Relaxed structures from a DFT study of the reaction Si-H* + AlMe3 → Si-AlMe2* + CH4 (ligand exchange on a hydrogen-ended surface) on Si(111), with one H on each top Si atom

They can include metastable forms, forms that only their symmetry keeps from distorting, and reference structures, such as a clean host or a free molecule. Many lattices were held, and may come from another functional. Learned potentials proposed many of the starting structures, and made any amorphous part.

A slab (1 Al, 3 C, 27 H and 54 Si atoms), relaxed in r2SCAN+rVV10 with the first 27 atoms held:
85
Lattice="11.531 0 0 -5.7655 9.9861 0 0 0 25" pbc="T T F"
H 1.922 1.11 6
H 5.766 1.11 6
H 9.609 1.11 6
H 0 4.438 6
H 3.844 4.438 6
H 7.687 4.438 6
H -1.922 7.767 6
H 1.922 7.767 6
H 5.766 7.767 6
Si 1.922 1.11 7.496
Si 5.766 1.11 7.496
Si 9.609 1.11 7.496
Si 0 4.438 7.496
Si 3.844 4.438 7.496
Si 7.687 4.438 7.496
Si -1.922 7.767 7.496
Si 1.922 7.767 7.496
Si 5.766 7.767 7.496
Si 0 0 8.28
Si 3.844 0 8.28
Si 7.687 0 8.28
Si -1.922 3.329 8.28
Si 1.922 3.329 8.28
Si 5.766 3.329 8.28
Si -3.844 6.658 8.28
Si 0 6.658 8.28
Si 3.844 6.658 8.28
Si 0.001 0 10.627
Si 3.843 -0.001 10.628
Si 7.69 -0.001 10.627
Si -1.92 3.329 10.63
Si 1.922 3.327 10.628
Si 5.766 3.326 10.63
Si -3.844 6.658 10.63
Si -0.001 6.66 10.626
Si 3.844 6.654 10.626
Si 0.002 2.218 11.416
Si 3.844 2.217 11.416
Si 7.69 2.218 11.416
Si -1.921 5.549 11.415
Si 1.919 5.547 11.407
Si 5.766 5.545 11.416
Si -3.844 8.876 11.416
Si 0.002 8.879 11.409
Si 3.846 8.872 11.408
Si 0.003 2.216 13.766
Si 3.843 2.217 13.767
Si 7.693 2.201 13.771
Si 1.917 5.549 13.753
Si -1.908 5.558 13.769
Si 5.751 5.55 13.77
Si -3.843 8.877 13.767
Si 0.005 8.879 13.755
Si 3.846 8.868 13.754
Si 1.923 1.108 14.533
Si 5.764 1.106 14.53
Si 9.62 1.094 14.524
Si 0.005 4.434 14.529
Si 3.829 4.436 14.524
Si 7.69 4.437 14.477
Si -1.915 7.778 14.526
Si 1.924 7.766 14.52
Si 5.767 7.768 14.532
H 1.922 1.108 16.027
H 5.769 1.092 16.025
H 9.629 1.066 16.014
H 0.014 4.445 16.024
H 3.802 4.444 16.015
H 7.695 4.444 15.989
H -1.9 7.795 16.018
H 1.925 7.765 16.015
H 5.755 7.77 16.026
H -1.648 3.064 17.612
H 5.458 3.205 17.572
H -3.764 6.978 17.698
H 8.557 1.952 17.984
H 5.153 4.895 18
H -2.132 6.375 18.021
Al 7.706 4.407 18.062
C 8.985 2.931 18.225
C 5.788 4.029 18.213
C -3.188 6.248 18.278
H 5.564 3.72 19.243
H 9.334 2.873 19.265
H -3.294 6.542 19.331

A slab (1 Al, 3 C, 27 H and 54 Si atoms), relaxed in r2SCAN+rVV10 with the first 27 atoms held:
85
Lattice="11.531 0 0 -5.7655 9.9861 0 0 0 25" pbc="T T F"
H 1.922 1.11 6
H 5.766 1.11 6
H 9.609 1.11 6
H 0 4.438 6
H 3.844 4.438 6
H 7.687 4.438 6
H -1.922 7.767 6
H 1.922 7.767 6
H 5.766 7.767 6
Si 1.922 1.11 7.496
Si 5.766 1.11 7.496
Si 9.609 1.11 7.496
Si 0 4.438 7.496
Si 3.844 4.438 7.496
Si 7.687 4.438 7.496
Si -1.922 7.767 7.496
Si 1.922 7.767 7.496
Si 5.766 7.767 7.496
Si 0 0 8.28
Si 3.844 0 8.28
Si 7.687 0 8.28
Si -1.922 3.329 8.28
Si 1.922 3.329 8.28
Si 5.766 3.329 8.28
Si -3.844 6.658 8.28
Si 0 6.658 8.28
Si 3.844 6.658 8.28
Si 0.002 0 10.628
Si 3.842 0 10.628
Si 7.691 0.001 10.626
Si -1.921 3.331 10.63
Si 1.922 3.327 10.627
Si 5.767 3.329 10.628
Si -0.009 6.656 10.627
Si 3.849 6.655 10.625
Si 7.687 6.653 10.632
Si 0.001 2.219 11.417
Si 3.846 2.218 11.413
Si 7.69 2.22 11.412
Si -1.926 5.545 11.433
Si 5.767 5.545 11.424
Si 1.92 5.552 11.393
Si -3.843 8.873 11.416
Si 0.004 8.877 11.402
Si 3.847 8.874 11.406
Si 1.92 5.552 13.734
Si 0.008 8.879 13.748
Si 0.002 2.219 13.77
Si 3.843 2.218 13.765
Si 7.691 2.248 13.76
Si -1.942 5.533 13.792
Si 5.78 5.529 13.778
Si -3.842 8.872 13.768
Si 3.848 8.875 13.754
Si 1.924 1.105 14.527
Si 5.778 1.113 14.509
Si 9.603 1.109 14.513
Si 0.009 4.445 14.515
Si 3.832 4.443 14.507
Si -1.909 7.768 14.513
Si 1.926 7.765 14.51
Si 5.764 7.757 14.52
Si 7.68 4.439 14.634
H 1.928 1.104 16.024
H 5.787 1.107 16.008
H 9.602 1.091 16.008
H 0.063 4.46 16.009
H 3.776 4.45 15.998
H -1.879 7.808 16.006
H 1.924 7.759 16.006
H 5.756 7.769 16.018
Al 7.598 4.062 17.078
H -3.64 6.462 17.229
H -1.404 3.586 17.484
H 5.242 3.233 17.666
H 5.302 4.982 17.803
C 9.186 3.425 18.014
C 5.873 4.067 17.992
H 9.091 2.345 18.184
C -3.389 6.797 18.245
H -3.638 7.857 18.286
H -2.324 6.653 18.418
H 9.263 3.893 19.002
H 7.557 6.257 18.99
H 6.012 3.971 19.074

A slab (1 Al, 3 C, 27 H and 54 Si atoms), relaxed in r2SCAN+rVV10 with the first 27 atoms held:
85
Lattice="11.531 0 0 -5.7655 9.9861 0 0 0 25" pbc="T T F"
H 1.922 1.11 6
H 5.765 1.11 6
H 9.609 1.11 6
H 0 4.438 6
H 3.844 4.438 6
H 7.687 4.438 6
H -1.922 7.767 6
H 1.922 7.767 6
H 5.766 7.767 6
Si 1.922 1.11 7.496
Si 5.765 1.11 7.496
Si 9.609 1.11 7.496
Si 0 4.438 7.496
Si 3.844 4.438 7.496
Si 7.687 4.438 7.496
Si -1.922 7.767 7.496
Si 1.922 7.767 7.496
Si 5.766 7.767 7.496
Si 0 0 8.28
Si 3.844 0 8.28
Si 7.687 0 8.28
Si -1.922 3.329 8.28
Si 1.922 3.329 8.28
Si 5.766 3.329 8.28
Si -3.844 6.657 8.28
Si 0 6.657 8.28
Si 3.844 6.657 8.28
Si 0.001 0 10.627
Si 3.844 0 10.628
Si -1.922 3.327 10.63
Si 1.922 3.328 10.628
Si 5.764 3.329 10.63
Si -3.841 6.658 10.63
Si 0.002 6.654 10.627
Si 3.847 6.659 10.626
Si 1.92 9.985 10.626
Si 0.001 2.217 11.415
Si 3.843 2.218 11.415
Si 7.687 2.217 11.414
Si -1.92 5.546 11.418
Si 1.928 5.547 11.408
Si 5.768 5.549 11.416
Si -3.842 8.877 11.415
Si -0.001 8.872 11.409
Si 3.843 8.879 11.408
Si 0.003 2.216 13.765
Si 3.844 2.217 13.765
Si 7.684 2.201 13.767
Si -1.905 5.549 13.773
Si 1.931 5.549 13.754
Si 5.757 5.559 13.77
Si -3.843 8.877 13.766
Si 0 8.868 13.756
Si 3.84 8.88 13.755
Si 1.924 1.108 14.531
Si 5.758 1.095 14.524
Si 9.614 1.108 14.531
Si 0.02 4.435 14.524
Si 3.845 4.435 14.53
Si 7.689 4.433 14.48
Si -1.922 7.767 14.531
Si 1.924 7.766 14.521
Si 5.761 7.78 14.525
H 1.923 1.109 16.026
H 5.753 1.073 16.015
H 9.609 1.099 16.025
H 0.051 4.44 16.014
H 3.84 4.442 16.024
H 7.683 4.424 15.991
H -1.913 7.771 16.026
H 1.924 7.765 16.015
H 5.743 7.8 16.016
H -1.531 3.298 17.643
H 5.57 2.952 17.734
H 7.503 6.953 17.66
H -1.324 5.031 17.935
H 5.895 6.261 17.919
H 6.973 1.907 18
Al 7.694 4.4 18.077
C -1.9 4.148 18.228
C 6.943 6.203 18.229
C 6.509 2.855 18.29
H 6.229 2.757 19.348
H -1.639 3.934 19.274
H 6.977 6.527 19.278

A slab (1 Al, 3 C, 27 H and 54 Si atoms), relaxed in r2SCAN+rVV10 with the first 27 atoms held:
85
Lattice="11.531 0 0 -5.7655 9.9861 0 0 0 25" pbc="T T F"
H 1.922 1.11 6
H 5.765 1.11 6
H 9.609 1.11 6
H 0 4.438 6
H 3.844 4.438 6
H 7.687 4.438 6
H -1.922 7.767 6
H 1.922 7.767 6
H 5.766 7.767 6
Si 1.922 1.11 7.496
Si 5.765 1.11 7.496
Si 9.609 1.11 7.496
Si 0 4.438 7.496
Si 3.844 4.438 7.496
Si 7.687 4.438 7.496
Si -1.922 7.767 7.496
Si 1.922 7.767 7.496
Si 5.766 7.767 7.496
Si 0 0 8.28
Si 3.844 0 8.28
Si 7.687 0 8.28
Si -1.922 3.329 8.28
Si 1.922 3.329 8.28
Si 5.766 3.329 8.28
Si -3.844 6.657 8.28
Si 0 6.657 8.28
Si 3.844 6.657 8.28
Si 7.69 -0.001 10.628
Si -1.92 3.328 10.63
Si 1.922 3.326 10.627
Si 5.765 3.325 10.63
Si -0.002 6.66 10.625
Si 3.843 6.653 10.626
Si 7.686 6.656 10.63
Si -5.765 9.984 10.627
Si -1.923 9.984 10.628
Si 0.001 2.216 11.415
Si 3.843 2.215 11.416
Si 7.69 2.217 11.418
Si -1.921 5.547 11.413
Si 1.918 5.547 11.404
Si 5.765 5.544 11.418
Si -3.844 8.874 11.416
Si 0.002 8.878 11.411
Si 3.846 8.871 11.409
Si 1.915 5.549 13.749
Si 0.003 2.214 13.765
Si 3.842 2.216 13.767
Si 7.694 2.201 13.774
Si 5.751 5.548 13.774
Si -1.91 5.555 13.766
Si -3.844 8.874 13.767
Si 0.004 8.878 13.759
Si 3.846 8.868 13.756
Si 1.923 1.105 14.531
Si 5.763 1.106 14.534
Si 9.621 1.093 14.527
Si 0.004 4.433 14.526
Si 3.824 4.435 14.521
Si 7.692 4.436 14.482
Si -1.917 7.774 14.526
Si 1.922 7.763 14.521
Si 5.766 7.766 14.533
H 1.921 1.106 16.026
H 5.768 1.098 16.028
H 9.63 1.069 16.018
H 0.009 4.444 16.021
H 3.783 4.445 16.01
H 7.71 4.447 15.993
H -1.902 7.785 16.018
H 1.925 7.758 16.015
H 5.758 7.768 16.028
H 5.35 3.375 17.582
H 9.738 2.908 17.729
H -3.602 6.986 17.742
H 5.163 5.111 17.865
H 8.299 1.908 17.983
H -2.017 6.243 18.008
Al 7.66 4.424 18.076
C 5.713 4.218 18.18
C 8.793 2.839 18.28
C -3.073 6.2 18.292
H 5.411 4.011 19.215
H 9.065 2.727 19.339
H -3.124 6.483 19.353

A slab (1 Al, 3 C, 27 H and 54 Si atoms), relaxed in r2SCAN+rVV10 with the first 27 atoms held:
85
Lattice="11.531 0 0 -5.7655 9.9861 0 0 0 25" pbc="T T F"
H 1.922 1.11 6
H 5.766 1.11 6
H 9.609 1.11 6
H 0 4.438 6
H 3.844 4.438 6
H 7.687 4.438 6
H -1.922 7.767 6
H 1.922 7.767 6
H 5.766 7.767 6
Si 1.922 1.11 7.496
Si 5.766 1.11 7.496
Si 9.609 1.11 7.496
Si 0 4.438 7.496
Si 3.844 4.438 7.496
Si 7.687 4.438 7.496
Si -1.922 7.767 7.496
Si 1.922 7.767 7.496
Si 5.766 7.767 7.496
Si 0 0 8.28
Si 3.844 0 8.28
Si 7.687 0 8.28
Si -1.922 3.329 8.28
Si 1.922 3.329 8.28
Si 5.766 3.329 8.28
Si -3.844 6.658 8.28
Si 0 6.658 8.28
Si 3.844 6.658 8.28
Si 0.001 0 10.627
Si 3.843 0 10.628
Si 7.691 0.001 10.627
Si -1.92 3.33 10.63
Si 1.923 3.328 10.627
Si 5.767 3.326 10.63
Si -3.844 6.658 10.63
Si 0 6.661 10.626
Si 3.844 6.654 10.625
Si 0.002 2.219 11.415
Si 3.844 2.217 11.415
Si 7.691 2.219 11.417
Si 1.919 5.548 11.408
Si 5.766 5.546 11.415
Si -1.92 5.55 11.416
Si -3.844 8.877 11.415
Si 0.003 8.88 11.409
Si 3.847 8.872 11.406
Si 0.003 2.216 13.765
Si 3.844 2.218 13.765
Si 7.695 2.204 13.772
Si 1.916 5.549 13.754
Si -1.91 5.559 13.771
Si 5.751 5.551 13.768
Si -3.843 8.878 13.766
Si 0.006 8.88 13.756
Si 3.847 8.868 13.752
Si 1.924 1.109 14.531
Si 5.765 1.108 14.531
Si 9.622 1.093 14.522
Si 0.003 4.434 14.53
Si 3.829 4.436 14.524
Si 7.689 4.439 14.48
Si -1.915 7.781 14.525
Si 1.924 7.766 14.52
Si 5.768 7.768 14.531
H 1.924 1.109 16.025
H 5.766 1.099 16.026
H 9.634 1.06 16.012
H 0.009 4.442 16.025
H 3.805 4.442 16.015
H 7.684 4.448 15.992
H -1.898 7.798 16.016
H 1.926 7.766 16.015
H 5.758 7.769 16.025
H 9.791 2.958 17.65
H 5.369 3.355 17.713
H -3.598 7.001 17.747
H 8.36 1.937 17.857
H 5.19 5.101 17.944
H -1.998 6.273 17.955
Al 7.699 4.436 18.066
C 8.849 2.855 18.199
C 5.761 4.221 18.258
C -3.043 6.218 18.276
H 9.123 2.69 19.25
H 5.518 4.052 19.316
H -3.059 6.496 19.339

A slab (1 Al, 2 C, 23 H and 54 Si atoms), relaxed in r2SCAN+rVV10 with the first 27 atoms held:
80
Lattice="11.531 0 0 -5.7655 9.9861 0 0 0 25" pbc="T T F"
H 1.922 1.11 6
H 5.765 1.11 6
H 9.609 1.11 6
H 0 4.438 6
H 3.844 4.438 6
H 7.687 4.438 6
H -1.922 7.767 6
H 1.922 7.767 6
H 5.766 7.767 6
Si 1.922 1.11 7.496
Si 5.765 1.11 7.496
Si 9.609 1.11 7.496
Si 0 4.438 7.496
Si 3.844 4.438 7.496
Si 7.687 4.438 7.496
Si -1.922 7.767 7.496
Si 1.922 7.767 7.496
Si 5.766 7.767 7.496
Si 0 0 8.28
Si 3.844 0 8.28
Si 7.687 0 8.28
Si -1.922 3.329 8.28
Si 1.922 3.329 8.28
Si 5.766 3.329 8.28
Si -3.844 6.657 8.28
Si 0 6.657 8.28
Si 3.844 6.657 8.28
Si 0 -0.001 10.627
Si 3.843 0.001 10.629
Si 7.689 0.002 10.628
Si -1.923 3.331 10.629
Si 1.922 3.327 10.628
Si 5.766 3.328 10.628
Si -3.842 6.656 10.629
Si -0.001 6.657 10.625
Si 3.846 6.657 10.628
Si -0.001 2.218 11.412
Si 3.845 2.219 11.417
Si 7.688 2.22 11.416
Si -1.919 5.549 11.418
Si 1.922 5.548 11.406
Si 5.767 5.546 11.415
Si -3.844 8.876 11.412
Si 0.002 8.875 11.405
Si 3.845 8.876 11.416
Si -0.002 2.217 13.761
Si 3.844 2.217 13.77
Si 7.682 2.237 13.766
Si -1.937 5.54 13.769
Si 1.921 5.547 13.753
Si 5.782 5.532 13.765
Si -3.844 8.875 13.762
Si 0 8.874 13.752
Si 3.845 8.875 13.769
Si 1.919 1.107 14.525
Si 5.77 1.103 14.519
Si 9.602 1.114 14.519
Si -0.001 4.438 14.515
Si 3.843 4.443 14.516
Si -1.92 7.765 14.516
Si 1.92 7.764 14.519
Si 5.769 7.755 14.519
Si 7.694 4.438 14.597
H 1.916 1.108 16.021
H 5.771 1.078 16.014
H 9.602 1.126 16.018
H 0.015 4.425 16.011
H 3.822 4.458 16.012
H 5.78 7.747 16.018
H -1.92 7.787 16.012
H 1.913 7.76 16.015
Al 7.665 4.446 17.058
H 5.41 3.201 17.419
H -1.625 5.69 17.473
C 6.292 3.446 18.014
C -2.519 5.445 18.051
H 6.713 2.495 18.366
H -2.946 6.396 18.396
H 5.962 3.989 18.907
H -2.208 4.901 18.95

A slab (1 Al, 2 C, 23 H and 54 Si atoms), relaxed in r2SCAN+rVV10 with the first 27 atoms held:
80
Lattice="11.531 0 0 -5.7655 9.9861 0 0 0 25" pbc="T T F"
H 1.922 1.11 6
H 5.765 1.11 6
H 9.609 1.11 6
H 0 4.438 6
H 3.844 4.438 6
H 7.687 4.438 6
H -1.922 7.767 6
H 1.922 7.767 6
H 5.766 7.767 6
Si 1.922 1.11 7.496
Si 5.765 1.11 7.496
Si 9.609 1.11 7.496
Si 0 4.438 7.496
Si 3.844 4.438 7.496
Si 7.687 4.438 7.496
Si -1.922 7.767 7.496
Si 1.922 7.767 7.496
Si 5.766 7.767 7.496
Si 0 0 8.28
Si 3.844 0 8.28
Si 7.687 0 8.28
Si -1.922 3.329 8.28
Si 1.922 3.329 8.28
Si 5.766 3.329 8.28
Si -3.844 6.657 8.28
Si 0 6.657 8.28
Si 3.844 6.657 8.28
Si 0 0 10.628
Si 3.843 0 10.629
Si 7.689 0.001 10.629
Si -1.923 3.33 10.629
Si 1.922 3.327 10.628
Si 5.764 3.328 10.628
Si -3.843 6.656 10.628
Si -0.003 6.656 10.625
Si 3.845 6.658 10.627
Si -0.001 2.218 11.412
Si 3.844 2.218 11.417
Si 7.687 2.22 11.416
Si -1.921 5.548 11.417
Si 1.921 5.549 11.404
Si 5.765 5.547 11.413
Si -3.844 8.875 11.412
Si 0.002 8.875 11.408
Si 3.845 8.876 11.416
Si 1.919 5.548 13.749
Si -0.001 2.219 13.763
Si 3.842 2.218 13.771
Si 7.683 2.239 13.768
Si -1.937 5.538 13.767
Si 5.778 5.532 13.762
Si -3.844 8.875 13.763
Si 0.002 8.873 13.756
Si 3.845 8.876 13.77
Si 1.919 1.107 14.527
Si 5.77 1.105 14.518
Si 9.603 1.115 14.519
Si -0.001 4.44 14.516
Si 3.839 4.444 14.515
Si -1.92 7.763 14.516
Si 1.922 7.762 14.521
Si 5.769 7.754 14.518
Si 7.689 4.444 14.595
H 1.915 1.107 16.023
H 5.774 1.083 16.014
H 9.603 1.125 16.019
H 0.019 4.432 16.011
H 3.814 4.46 16.009
H 5.781 7.745 16.018
H -1.923 7.779 16.012
H 1.921 7.753 16.017
Al 7.645 4.447 17.056
H 5.439 3.122 17.421
H -1.68 5.74 17.494
C 6.047 3.831 17.988
C -2.337 5.074 18.059
H 5.401 4.692 18.21
H -1.727 4.214 18.368
H 6.301 3.375 18.951
H -2.641 5.588 18.978

A slab (1 Al, 2 C, 23 H and 54 Si atoms), relaxed in r2SCAN+rVV10 with the first 27 atoms held:
80
Lattice="11.531 0 0 -5.7655 9.9861 0 0 0 25" pbc="T T F"
H 1.922 1.11 6
H 5.766 1.11 6
H 9.609 1.11 6
H 0 4.438 6
H 3.844 4.438 6
H 7.687 4.438 6
H -1.922 7.767 6
H 1.922 7.767 6
H 5.766 7.767 6
Si 1.922 1.11 7.496
Si 5.766 1.11 7.496
Si 9.609 1.11 7.496
Si 0 4.438 7.496
Si 3.844 4.438 7.496
Si 7.687 4.438 7.496
Si -1.922 7.767 7.496
Si 1.922 7.767 7.496
Si 5.766 7.767 7.496
Si 0 0 8.28
Si 3.844 0 8.28
Si 7.687 0 8.28
Si -1.922 3.329 8.28
Si 1.922 3.329 8.28
Si 5.766 3.329 8.28
Si -3.844 6.658 8.28
Si 0 6.658 8.28
Si 3.844 6.658 8.28
Si 0.001 0 10.628
Si 3.844 -0.001 10.628
Si 7.687 0.001 10.628
Si -1.921 3.329 10.628
Si 1.922 3.327 10.628
Si 5.767 3.33 10.628
Si -0.003 6.658 10.627
Si 3.846 6.656 10.625
Si 7.686 6.655 10.629
Si 0 2.218 11.416
Si 3.845 2.218 11.412
Si 7.689 2.22 11.414
Si -1.923 5.546 11.416
Si 1.922 5.549 11.403
Si 5.765 5.548 11.417
Si -3.842 8.875 11.412
Si 0.001 8.876 11.416
Si 3.844 8.875 11.406
Si 1.922 5.547 13.749
Si 0.001 2.217 13.769
Si 3.845 2.219 13.762
Si 7.692 2.239 13.765
Si -1.937 5.532 13.766
Si 5.78 5.536 13.768
Si -3.843 8.874 13.763
Si 0.001 8.875 13.769
Si 3.845 8.874 13.754
Si 1.925 1.106 14.525
Si 5.774 1.115 14.517
Si 9.605 1.105 14.516
Si 0.003 4.442 14.516
Si 3.842 4.44 14.513
Si -1.922 7.755 14.519
Si 1.926 7.763 14.518
Si 5.766 7.761 14.515
Si 7.685 4.441 14.6
H 1.928 1.106 16.021
H 5.776 1.128 16.017
H 9.603 1.081 16.012
H 3.82 4.434 16.008
H 0.028 4.453 16.011
H -1.933 7.749 16.018
H 1.933 7.757 16.014
H 5.768 7.778 16.012
Al 7.7 4.391 17.064
H -1.643 3.057 17.462
H 5.551 5.749 17.553
C 9.298 3.796 18.01
C 6.111 4.949 18.045
H 5.419 4.102 18.14
H -1.571 4.653 18.188
H 9.047 3.379 18.991
H 6.358 5.274 19.061

A slab (1 Al, 2 C, 23 H and 54 Si atoms), relaxed in r2SCAN+rVV10 with the first 27 atoms held:
80
Lattice="11.531 0 0 -5.7655 9.9861 0 0 0 25" pbc="T T F"
H 1.922 1.11 6
H 5.766 1.11 6
H 9.609 1.11 6
H 0 4.438 6
H 3.844 4.438 6
H 7.687 4.438 6
H -1.922 7.767 6
H 1.922 7.767 6
H 5.766 7.767 6
Si 1.922 1.11 7.496
Si 5.766 1.11 7.496
Si 9.609 1.11 7.496
Si 0 4.438 7.496
Si 3.844 4.438 7.496
Si 7.687 4.438 7.496
Si -1.922 7.767 7.496
Si 1.922 7.767 7.496
Si 5.766 7.767 7.496
Si 0 0 8.28
Si 3.844 0 8.28
Si 7.687 0 8.28
Si -1.922 3.329 8.28
Si 1.922 3.329 8.28
Si 5.766 3.329 8.28
Si -3.844 6.658 8.28
Si 0 6.658 8.28
Si 3.844 6.658 8.28
Si 0 0 10.628
Si 7.687 0.001 10.629
Si -1.922 3.329 10.628
Si 1.922 3.327 10.628
Si 5.767 3.329 10.628
Si -0.003 6.657 10.628
Si 3.846 6.656 10.625
Si 7.686 6.655 10.629
Si -1.922 9.985 10.628
Si -0.001 2.218 11.417
Si 3.845 2.217 11.411
Si 7.689 2.22 11.417
Si -1.923 5.546 11.417
Si 1.923 5.548 11.403
Si 5.765 5.547 11.418
Si -3.844 8.875 11.412
Si 0 8.876 11.416
Si 3.844 8.874 11.408
Si 1.923 5.547 13.749
Si 0 2.218 13.77
Si 3.844 2.218 13.762
Si 7.691 2.24 13.767
Si -1.937 5.532 13.768
Si 5.779 5.535 13.769
Si -3.844 8.873 13.763
Si 0 8.875 13.769
Si 3.845 8.873 13.756
Si 1.924 1.105 14.525
Si 5.773 1.114 14.518
Si 9.604 1.104 14.518
Si 0.004 4.443 14.517
Si 3.842 4.439 14.515
Si -1.923 7.755 14.519
Si 1.925 7.763 14.519
Si 5.765 7.759 14.517
Si 7.684 4.443 14.603
H 1.927 1.104 16.021
H 5.774 1.126 16.017
H 9.602 1.08 16.014
H 3.822 4.431 16.01
H 0.034 4.459 16.011
H -1.933 7.752 16.018
H 1.93 7.755 16.015
H 5.768 7.775 16.014
Al 7.713 4.395 17.067
H -1.583 3.118 17.403
H 5.516 5.684 17.564
C 9.311 3.778 17.995
C 6.142 4.951 18.079
H 5.506 4.077 18.274
H -1.605 4.643 18.276
H 9.053 3.263 18.927
H 6.423 5.361 19.055
